Relaxed structures from a DFT study of the (41-54) twin boundary in WC-type MoP

They can include metastable forms and reference structures, such as a clean host or a free molecule. Learned potentials proposed many of the starting structures, and made any amorphous part.

One form of the boundary (50 Mo and 50 P atoms), relaxed in r2SCAN:
100
Lattice="4.5373 0 0 2.1543 13.1115 0 0 0 24.7438" pbc="T T T"
Mo 3.96 7.723 0.02
P 5.103 9.878 0.067
Mo 2.835 10.68 0.529
P 3.933 12.891 0.499
P 0.625 2.788 0.937
Mo 4.055 0.573 0.959
Mo 2.89 3.593 1.411
P 4.016 5.766 1.458
Mo 1.74 6.571 1.966
P 2.892 8.717 2.019
P 6.266 11.695 2.432
Mo 5.153 9.516 2.503
P 2.911 1.61 2.815
Mo 3.996 12.491 2.893
Mo 0.63 2.411 3.333
P 1.771 4.594 3.361
Mo 4.043 5.367 3.879
P 5.222 7.536 4.007
Mo 2.938 8.361 4.483
P 4.059 10.539 4.472
P 0.643 0.379 4.732
Mo 6.313 11.298 4.898
Mo 2.864 1.259 5.164
P 3.984 3.391 5.289
Mo 1.75 4.095 5.712
P 2.655 6.333 5.814
P 5.997 12.814 6.743
Mo 0.569 1.755 6.791
P 2.683 9.784 6.797
Mo 3.764 12.043 7.096
Mo 4.94 9.064 7.42
P 4.048 6.838 7.471
P 5.083 3.865 7.997
Mo 1.668 5.971 8.052
Mo 2.807 3.048 8.537
P 1.69 0.846 8.631
P 4.941 10.949 8.945
Mo 3.934 0.04 9.086
P 1.58 8.016 9.378
Mo 2.691 10.184 9.39
Mo 3.878 7.183 9.905
P 2.768 4.984 9.975
P 3.913 2.053 10.488
Mo 5.036 4.208 10.477
P 2.686 12.116 10.94
Mo 1.63 1.24 10.988
P 3.822 9.151 11.352
Mo 4.939 11.333 11.391
P 4.995 6.192 11.892
Mo 1.564 8.361 11.855
P 1.589 3.234 12.439
Mo 2.732 5.388 12.392
P 2.759 0.221 12.871
Mo 3.857 2.431 12.901
P 6.067 10.323 13.309
Mo 2.637 12.539 13.331
P 2.676 7.345 13.83
Mo 3.801 9.518 13.783
Mo 4.952 6.54 14.338
P 3.8 4.394 14.391
P 0.426 1.417 14.804
Mo 1.539 3.596 14.875
P 3.78 11.502 15.187
Mo 2.696 0.621 15.265
P 4.921 8.517 15.733
Mo 6.061 10.701 15.705
Mo 2.649 7.744 16.251
P 1.47 5.575 16.378
P 2.633 2.572 16.844
Mo 3.754 4.75 16.855
P 6.049 12.733 17.104
Mo 0.379 1.813 17.27
Mo 3.828 11.852 17.535
P 2.708 9.72 17.661
Mo 4.942 9.016 18.084
P 4.037 6.779 18.186
P 0.695 0.298 19.115
P 4.009 3.328 19.169
Mo 6.122 11.357 19.163
Mo 2.928 1.069 19.468
Mo 1.752 4.047 19.792
P 2.643 6.273 19.843
Mo 5.023 7.141 20.424
P 1.609 9.247 20.369
Mo 3.884 10.064 20.909
P 5.001 12.265 21.003
P 1.751 2.163 21.317
Mo 2.758 13.072 21.457
P 5.111 5.095 21.75
Mo 4.001 2.927 21.762
Mo 2.814 5.928 22.277
P 3.923 8.127 22.347
Mo 1.655 8.904 22.849
P 2.778 11.059 22.86
P 4.006 0.995 23.312
Mo 5.062 11.871 23.36
P 2.87 3.96 23.724
Mo 1.752 1.778 23.763
Mo 5.128 4.75 24.226
P 1.697 6.919 24.264

One form of the boundary (48 Mo and 48 P atoms), relaxed in r2SCAN:
96
Lattice="4.5373 0 0 2.1543 13.1115 0 0 0 23.8165" pbc="T T T"
Mo 3.911 7.719 0.022
P 5.019 9.907 0.053
Mo 2.752 10.699 0.505
P 3.888 12.867 0.491
Mo 4.003 0.559 0.952
P 0.632 2.711 0.965
Mo 2.888 3.506 1.426
P 3.957 5.732 1.423
Mo 1.679 6.564 1.916
P 2.812 8.725 1.967
P 6.189 11.717 2.423
Mo 5.078 9.51 2.47
P 2.913 1.568 2.948
Mo 3.916 12.522 2.923
P 1.741 4.548 3.25
Mo 0.634 2.347 3.419
Mo 4.035 5.27 3.795
P 5.1 7.509 3.945
Mo 2.798 8.381 4.394
P 3.957 10.559 4.393
Mo 6.184 11.327 4.81
P 0.534 0.37 4.953
Mo 2.832 1.217 5.385
P 4.002 3.306 5.544
Mo 1.751 4.071 5.539
P 2.653 6.27 5.571
P 2.666 9.819 6.518
Mo 3.876 11.924 6.574
Mo 4.946 9.087 6.965
P 4.072 6.826 7.14
P 5.117 3.808 7.591
Mo 1.673 5.976 7.758
P 1.752 0.877 7.886
Mo 2.825 3.023 8.076
Mo 4 0.093 8.489
P 5.017 11.031 8.467
Mo 2.737 10.221 8.949
P 1.588 8.066 8.984
Mo 3.891 7.216 9.519
P 2.825 4.971 9.57
P 3.976 1.989 9.977
Mo 5.091 4.17 10.025
Mo 1.711 1.245 10.438
P 2.72 12.194 10.415
P 3.842 9.218 10.915
Mo 4.98 11.395 10.904
P 5.053 6.195 11.425
Mo 1.582 8.415 11.425
Mo 2.78 5.393 11.93
P 1.672 3.204 11.961
P 2.804 0.244 12.399
Mo 3.939 2.412 12.413
P 6.06 10.401 12.874
Mo 2.689 12.552 12.86
P 2.734 7.379 13.331
Mo 3.804 9.606 13.334
Mo 5.012 6.548 13.825
P 3.88 4.387 13.875
P 0.502 1.394 14.331
Mo 1.614 3.601 14.378
Mo 2.776 0.59 14.832
P 3.779 11.543 14.856
P 4.95 8.563 15.158
Mo 6.057 10.764 15.327
Mo 2.656 7.841 15.703
P 1.591 5.602 15.854
P 2.735 2.552 16.301
Mo 3.893 4.73 16.303
Mo 0.508 1.784 16.718
P 6.158 12.742 16.862
Mo 3.86 11.895 17.293
Mo 4.94 9.041 17.447
P 4.039 6.841 17.479
P 2.69 9.805 17.452
P 4.025 3.292 18.426
Mo 2.816 1.188 18.482
Mo 1.746 4.024 18.873
P 2.62 6.285 19.048
P 1.574 9.303 19.499
Mo 5.019 7.135 19.666
P 4.94 12.235 19.794
Mo 3.867 10.089 19.984
P 1.675 2.081 20.375
Mo 2.692 13.019 20.398
Mo 3.955 2.891 20.857
P 5.104 5.046 20.892
Mo 2.801 5.895 21.427
P 3.867 8.14 21.478
Mo 1.601 8.941 21.933
P 2.716 11.123 21.885
P 3.971 0.918 22.324
Mo 4.981 11.866 22.346
Mo 1.711 1.717 22.812
P 2.849 3.893 22.824
Mo 5.109 4.697 23.333
P 1.639 6.917 23.333

One form of the boundary (98 Mo and 98 P atoms), relaxed in r2SCAN:
196
Lattice="9.0747 0 0 -2.3831 13.1115 0 0 0 24.3901" pbc="T T T"
Mo 1.084 9.196 0.121
Mo 5.614 9.194 0.137
P 6.755 11.354 0.143
P 2.223 11.35 0.156
P 3.436 1.243 0.632
P 7.969 1.229 0.648
Mo 4.486 12.146 0.631
Mo -0.054 12.159 0.617
Mo 5.696 2.036 1.108
Mo 1.172 2.065 1.117
P 2.335 4.239 1.119
P 6.828 4.198 1.112
Mo 0.04 4.984 1.53
Mo 4.569 5.036 1.63
P 1.137 7.213 1.551
P 5.659 7.218 1.592
Mo -1.15 8.063 2.037
Mo 3.408 8.012 2.109
P 0.021 10.201 2.054
P 4.537 10.17 2.138
P 1.199 0.073 2.526
P 5.739 0.068 2.543
Mo 2.271 10.974 2.585
Mo 6.805 10.956 2.575
Mo 3.457 0.893 3.048
Mo 7.994 0.871 3.054
P 0.05 3.063 3.06
P 4.581 3.064 3.098
P 7.944 6.026 3.301
Mo 6.851 3.842 3.538
Mo 2.32 3.847 3.571
P 3.469 6.046 3.632
Mo 1.173 6.781 3.918
Mo 5.724 6.746 3.978
P 2.341 8.987 4.147
P 6.812 8.967 4.058
Mo -0.018 9.858 4.454
P 1.126 12.024 4.479
P 5.639 11.96 4.483
Mo 4.623 9.756 4.67
Mo -1.2 12.805 4.899
Mo 3.332 12.843 4.921
P 2.241 1.861 5.027
P 6.792 1.877 5.048
Mo 4.568 2.606 5.482
Mo 0 2.712 5.479
P 1.154 4.843 5.599
P 5.54 4.895 5.595
Mo 7.966 5.556 5.571
P -0.268 7.781 5.595
Mo 3.405 0.272 6.619
Mo 7.971 0.297 6.588
P -0.197 11.285 6.551
P 4.349 11.317 6.562
P 5.614 8.31 6.812
Mo 2.088 10.57 6.963
Mo 6.642 10.556 6.989
P 1.196 8.32 7.113
P 2.355 5.398 7.399
Mo 3.401 7.544 7.505
P 6.776 5.339 7.567
Mo -1.268 7.53 7.722
P 3.431 2.393 7.834
P 7.97 2.382 7.88
Mo -0.035 4.532 7.995
Mo 4.514 4.54 7.988
Mo 1.149 1.589 8.44
Mo 5.677 1.594 8.438
P 2.177 12.506 8.482
P 6.71 12.52 8.481
P 3.267 9.507 8.913
P -1.274 9.58 8.953
Mo -0.111 11.717 8.958
Mo 4.425 11.691 8.955
P 4.471 6.543 9.408
Mo 5.577 8.753 9.398
P -0.048 6.489 9.494
Mo 1.013 8.72 9.474
P 1.128 3.508 9.901
P 5.634 3.504 9.894
Mo 2.231 5.707 9.889
Mo 6.742 5.698 9.955
P 2.255 0.587 10.393
P 6.8 0.584 10.379
Mo 3.384 2.738 10.38
Mo 7.923 2.752 10.376
P 1.009 10.716 10.899
P 5.534 10.681 10.891
Mo 2.138 12.893 10.886
Mo 6.669 12.88 10.892
P 6.696 7.722 11.324
P 2.158 7.691 11.38
Mo -1.261 9.914 11.38
Mo 3.261 9.89 11.373
P 7.887 4.711 11.845
Mo 4.431 6.915 11.83
P 3.341 4.712 11.862
Mo -0.102 6.915 11.873
P -0.064 1.757 12.338
Mo 1.077 3.918 12.332
Mo 5.608 3.916 12.316
P 4.469 1.761 12.351
Mo 2.206 0.965 12.826
Mo 6.746 0.953 12.812
P -1.277 11.882 12.843
P 3.255 11.868 12.827
P -0.137 8.913 13.307
P 4.357 8.873 13.314
Mo 5.519 11.046 13.312
Mo 0.996 11.076 13.303
P 5.555 5.898 13.746
Mo 6.652 8.128 13.725
P 1.032 5.893 13.787
Mo 2.122 8.075 13.825
P 6.67 2.911 14.249
Mo 7.841 5.049 14.232
P 2.154 2.941 14.333
Mo 3.283 5.099 14.304
P 0.953 13.044 14.738
P 5.493 13.039 14.721
Mo 4.421 2.137 14.78
Mo -0.113 2.155 14.77
Mo -1.303 12.241 15.249
Mo 3.234 12.218 15.243
P 2.11 10.047 15.293
P 6.641 10.048 15.255
P -1.252 7.086 15.496
Mo -0.159 9.269 15.733
P 3.222 7.066 15.827
Mo 4.372 9.264 15.766
Mo 5.518 6.331 16.113
Mo 0.968 6.366 16.173
P -0.12 4.145 16.253
P 4.351 4.124 16.342
Mo 6.71 3.253 16.649
P 5.566 1.088 16.674
P 1.053 1.151 16.678
Mo 2.069 3.356 16.866
Mo 3.36 0.269 17.116
Mo 7.892 0.307 17.094
P -0.1 11.234 17.243
P 4.45 11.251 17.222
Mo 6.692 10.4 17.674
Mo 2.124 10.505 17.678
P 6.96 5.331 17.79
Mo -1.274 7.555 17.766
P 1.151 8.216 17.79
P 5.537 8.268 17.794
P 6.889 1.827 18.746
P 2.342 1.794 18.757
Mo -1.279 12.815 18.783
Mo 3.287 12.839 18.814
P 1.078 4.802 19.007
Mo 4.603 2.541 19.158
Mo 0.05 2.556 19.184
P 5.495 4.791 19.308
P 4.337 7.714 19.595
Mo 3.29 5.567 19.7
P -0.085 7.773 19.762
Mo 7.96 5.582 19.917
P 3.26 10.719 20.029
P -1.279 10.729 20.075
Mo 2.178 8.571 20.184
Mo 6.727 8.579 20.19
Mo 1.014 11.518 20.633
Mo 5.543 11.522 20.635
P -0.018 0.591 20.676
P 4.515 0.606 20.677
Mo 2.267 1.42 21.15
P 7.966 3.531 21.148
P 3.425 3.605 21.108
Mo 6.802 1.394 21.153
Mo 1.114 4.358 21.593
P 2.221 6.569 21.603
Mo 5.678 4.391 21.67
P 6.739 6.623 21.689
Mo 4.46 7.404 22.084
P 1.058 9.607 22.089
P 5.563 9.603 22.096
Mo -0.05 7.413 22.15
Mo -1.232 10.36 22.571
Mo 3.308 10.373 22.575
P -0.108 12.528 22.574
P 4.436 12.524 22.588
Mo 0.023 0.232 23.087
Mo 4.553 0.219 23.081
P 1.158 2.431 23.086
P 5.682 2.395 23.094
P -0.005 5.39 23.519
Mo 3.43 3.222 23.568
Mo 7.953 3.197 23.575
P 4.534 5.42 23.575
Mo 2.261 6.196 24.025
P -1.195 8.401 24.04
Mo 6.794 6.196 24.068
P 3.351 8.399 24.057

One form of the boundary (48 Mo and 48 P atoms), relaxed in r2SCAN:
96
Lattice="4.5373 0 0 2.1543 13.1115 0 0 0 24.0838" pbc="T T T"
Mo 2.25 2.662 0.178
P 3.409 4.804 0.2
P 2.231 7.817 0.644
Mo 1.138 5.611 0.67
Mo 4.507 8.606 1.088
P 5.676 10.75 1.113
P 2.301 0.66 1.597
Mo 3.394 11.543 1.572
Mo 4.56 1.487 2.086
P 1.178 3.654 2.171
Mo 3.436 4.449 2.639
P 4.534 6.652 2.563
Mo 2.262 7.458 3.071
P 3.426 9.59 3.061
P 2.236 12.585 3.395
Mo 5.701 10.37 3.548
Mo 2.344 0.239 4
P 3.474 2.436 4.103
Mo 1.207 3.227 4.621
P 2.344 5.491 4.631
Mo 4.559 6.338 4.937
P 5.675 8.424 5.181
Mo 3.409 9.235 5.473
P 4.511 11.326 5.608
Mo 2.254 12.129 5.707
P 1.208 1.155 6.003
Mo 3.425 1.728 6.48
P 1.003 4.886 6.48
Mo 3.289 4.247 6.846
P 5.433 12.518 7.563
P 2.235 8.921 7.663
Mo 3.256 11.155 7.945
Mo 4.462 8.163 8.306
P 3.329 6.07 8.403
P 4.484 2.816 8.564
Mo 1.039 5.137 8.867
P 1.092 0.028 9.331
Mo 2.231 2.155 9.267
P 4.462 10.062 9.782
Mo 5.519 12.271 9.892
Mo 2.201 9.291 10.244
P 5.578 7.129 10.254
P 2.215 4.097 10.708
Mo 3.31 6.329 10.782
P 3.327 1.171 11.211
Mo 4.492 3.333 11.165
Mo 1.072 0.361 11.737
P 2.19 11.233 11.743
P 3.283 8.307 12.242
Mo 4.441 10.449 12.22
P 4.46 5.294 12.686
Mo 5.553 7.501 12.712
Mo 2.185 4.506 13.13
P 1.016 2.362 13.155
Mo 3.298 1.569 13.614
P 4.391 12.451 13.639
Mo 2.132 11.625 14.128
P 5.514 9.458 14.213
P 2.157 6.459 14.605
Mo 3.256 8.662 14.681
P 3.265 3.522 15.103
Mo 4.43 5.653 15.113
P 4.455 0.526 15.437
Mo 0.991 2.742 15.59
Mo 4.347 12.873 16.042
P 3.218 10.675 16.145
P 4.348 7.621 16.673
Mo 5.485 9.884 16.663
Mo 2.133 6.773 16.979
P 1.016 4.688 17.223
Mo 3.282 3.876 17.515
P 2.18 1.785 17.65
Mo 4.437 0.983 17.749
P 5.484 11.957 18.045
P 5.689 8.226 18.522
Mo 3.267 11.383 18.522
Mo 3.402 8.865 18.888
P 1.259 0.593 19.605
P 4.457 4.19 19.705
Mo 3.436 1.957 19.987
Mo 2.229 4.949 20.348
P 3.363 7.041 20.445
P 2.207 10.296 20.606
Mo 5.653 7.975 20.909
Mo 4.46 10.956 21.309
P 5.6 13.083 21.373
P 2.23 3.05 21.824
Mo 1.173 0.84 21.934
Mo 4.49 3.82 22.286
P 1.114 5.983 22.296
P 4.477 9.014 22.75
Mo 3.381 6.783 22.824
Mo 2.2 9.778 23.207
P 3.365 11.94 23.253
P 4.502 1.878 23.785
Mo 5.62 12.75 23.779

The cleaved cell (50 Mo and 50 P atoms, net moment 0.5 μB), relaxed in r2SCAN:
100
Lattice="4.5373 0 0 2.1543 13.1115 0 0 0 37.7438" pbc="T T F"
P 6.03 12.66 6.887
Mo 0.306 1.75 7.223
P 2.712 9.739 7.378
Mo 3.748 11.933 7.566
P 3.874 6.808 7.853
Mo 4.939 8.982 8.055
P 5.007 3.913 8.246
Mo 1.571 6.028 8.52
P 1.694 0.855 8.847
Mo 2.765 3.041 8.926
Mo 3.943 0.044 9.35
P 4.982 10.97 9.369
Mo 2.722 10.182 9.845
P 1.617 7.992 9.86
P 2.775 5 10.323
Mo 3.894 7.185 10.329
P 3.897 2.055 10.805
Mo 5.05 4.223 10.796
Mo 1.629 1.255 11.296
P 2.685 12.172 11.3
P 3.846 9.162 11.785
Mo 4.942 11.357 11.796
P 5.01 6.177 12.287
Mo 1.574 8.359 12.291
P 1.589 3.234 12.775
Mo 2.738 5.385 12.77
P 2.743 0.25 13.219
Mo 3.858 2.439 13.247
P 6.075 10.344 13.707
Mo 2.631 12.563 13.703
P 2.691 7.336 14.231
Mo 3.813 9.524 14.188
Mo 4.963 6.537 14.723
P 3.811 4.388 14.758
P 0.424 1.43 15.163
Mo 1.551 3.596 15.231
Mo 2.699 0.637 15.628
P 3.781 11.523 15.564
P 4.933 8.52 16.124
Mo 6.067 10.717 16.095
Mo 2.658 7.748 16.64
P 1.483 5.57 16.757
P 2.637 2.579 17.213
Mo 3.764 4.75 17.224
P 6.047 12.754 17.477
Mo 0.382 1.822 17.638
Mo 3.833 11.87 17.915
P 2.717 9.733 18.044
Mo 4.948 9.025 18.467
P 4.048 6.781 18.562
P 0.7 0.315 19.492
P 4.025 3.341 19.533
Mo 6.128 11.372 19.536
Mo 2.934 1.083 19.841
Mo 1.768 4.05 20.171
P 2.655 6.276 20.218
P 1.611 9.26 20.74
Mo 5.035 7.146 20.796
Mo 3.885 10.08 21.279
P 5.011 12.281 21.38
P 1.771 2.172 21.699
Mo 2.767 13.088 21.837
Mo 4.018 2.933 22.143
P 5.131 5.099 22.124
Mo 2.83 5.927 22.65
P 3.929 8.139 22.707
Mo 1.658 8.917 23.215
P 2.78 11.077 23.233
P 4.023 1.009 23.697
Mo 5.062 11.897 23.742
P 2.892 3.957 24.109
Mo 1.769 1.783 24.152
Mo 5.145 4.738 24.599
P 1.703 6.919 24.614
Mo 3.962 7.722 25.107
P 5.092 9.895 25.171
Mo 2.825 10.714 25.633
P 3.931 12.907 25.661
Mo 4.054 0.6 26.092
P 0.643 2.781 26.095
Mo 2.913 3.575 26.549
P 4.019 5.756 26.561
Mo 1.74 6.561 27.042
P 2.859 8.73 27.056
Mo 5.127 9.529 27.583
P 6.227 11.721 27.554
P 2.932 1.596 28.017
Mo 3.973 12.514 28.063
Mo 0.678 2.374 28.502
P 1.734 4.564 28.47
Mo 4.027 5.346 28.957
P 5.192 7.513 29.061
Mo 2.893 8.28 29.401
P 3.979 10.482 29.705
Mo 6.245 11.364 29.832
P 0.737 0.371 30.2
Mo 3.001 1.181 30.285
P 4.108 3.363 30.575
Mo 1.848 4.224 30.747
P 2.568 6.417 30.857

The cleaved cell (50 Mo and 50 P atoms, net moment 1.1 μB), relaxed in r2SCAN:
100
Lattice="4.5373 0 0 2.1543 13.1115 0 0 0 37.7438" pbc="T T F"
P 6.062 12.24 6.483
P 2.685 9.724 6.995
Mo 3.813 11.895 7.183
P 3.88 6.797 7.465
Mo 4.916 9.003 7.656
P 5.028 3.854 7.915
Mo 1.566 6.022 8.122
P 1.677 0.928 8.404
Mo 2.722 3.074 8.567
Mo 3.939 0.032 8.94
P 4.988 10.966 9.02
P 1.609 7.994 9.46
Mo 2.718 10.173 9.46
P 2.763 5.021 9.941
Mo 3.887 7.192 9.932
P 3.912 2.028 10.371
Mo 5.037 4.219 10.4
Mo 1.644 1.256 10.868
P 2.677 12.178 10.878
P 3.845 9.162 11.398
Mo 4.939 11.365 11.401
P 4.995 6.182 11.894
Mo 1.57 8.357 11.898
P 1.598 3.228 12.376
Mo 2.723 5.39 12.38
P 2.735 0.26 12.813
Mo 3.865 2.437 12.834
P 6.072 10.348 13.307
Mo 2.626 12.57 13.295
P 2.682 7.339 13.838
Mo 3.808 9.528 13.792
Mo 4.956 6.539 14.328
P 3.807 4.384 14.355
P 0.414 1.432 14.758
Mo 1.548 3.595 14.831
Mo 2.69 0.64 15.228
P 3.775 11.527 15.16
P 4.928 8.523 15.727
Mo 6.064 10.721 15.694
Mo 2.653 7.751 16.245
P 1.48 5.57 16.357
P 2.632 2.578 16.813
Mo 3.762 4.752 16.824
P 6.043 12.757 17.076
Mo 0.378 1.825 17.236
Mo 3.829 11.876 17.511
P 2.714 9.74 17.645
Mo 4.945 9.03 18.068
P 4.047 6.783 18.162
P 0.699 0.318 19.091
P 4.019 3.346 19.131
Mo 6.123 11.378 19.137
Mo 2.933 1.088 19.442
Mo 1.762 4.056 19.769
P 2.65 6.281 19.818
P 1.604 9.266 20.34
Mo 5.028 7.15 20.397
Mo 3.878 10.088 20.877
P 5.006 12.288 20.981
P 1.767 2.18 21.299
Mo 2.763 13.097 21.436
Mo 4.014 2.936 21.743
P 5.124 5.103 21.724
Mo 2.822 5.932 22.248
P 3.918 8.147 22.303
Mo 1.65 8.928 22.812
P 2.776 11.088 22.832
P 4.023 1.015 23.305
Mo 5.061 11.909 23.344
P 2.89 3.962 23.709
Mo 1.768 1.786 23.755
Mo 5.141 4.743 24.201
P 1.693 6.928 24.207
Mo 3.953 7.731 24.703
P 5.087 9.906 24.766
Mo 2.822 10.727 25.231
P 3.94 12.919 25.271
Mo 4.061 0.61 25.705
P 0.661 2.786 25.7
P 4.008 5.77 26.148
Mo 2.922 3.57 26.154
Mo 1.72 6.579 26.632
P 2.848 8.741 26.647
Mo 5.116 9.536 27.167
P 6.231 11.72 27.158
P 2.943 1.593 27.639
Mo 3.995 12.51 27.681
P 1.745 4.593 28.03
Mo 0.673 2.403 28.14
Mo 4.018 5.374 28.553
P 5.163 7.542 28.656
Mo 2.857 8.304 29.005
P 3.948 10.451 29.366
Mo 6.219 11.288 29.417
P 0.725 0.094 29.861
Mo 2.958 1.237 29.957
P 4.028 3.457 30.107
Mo 1.79 4.207 30.315
P 2.568 6.457 30.469
Mo 0.882 1.928 31.261
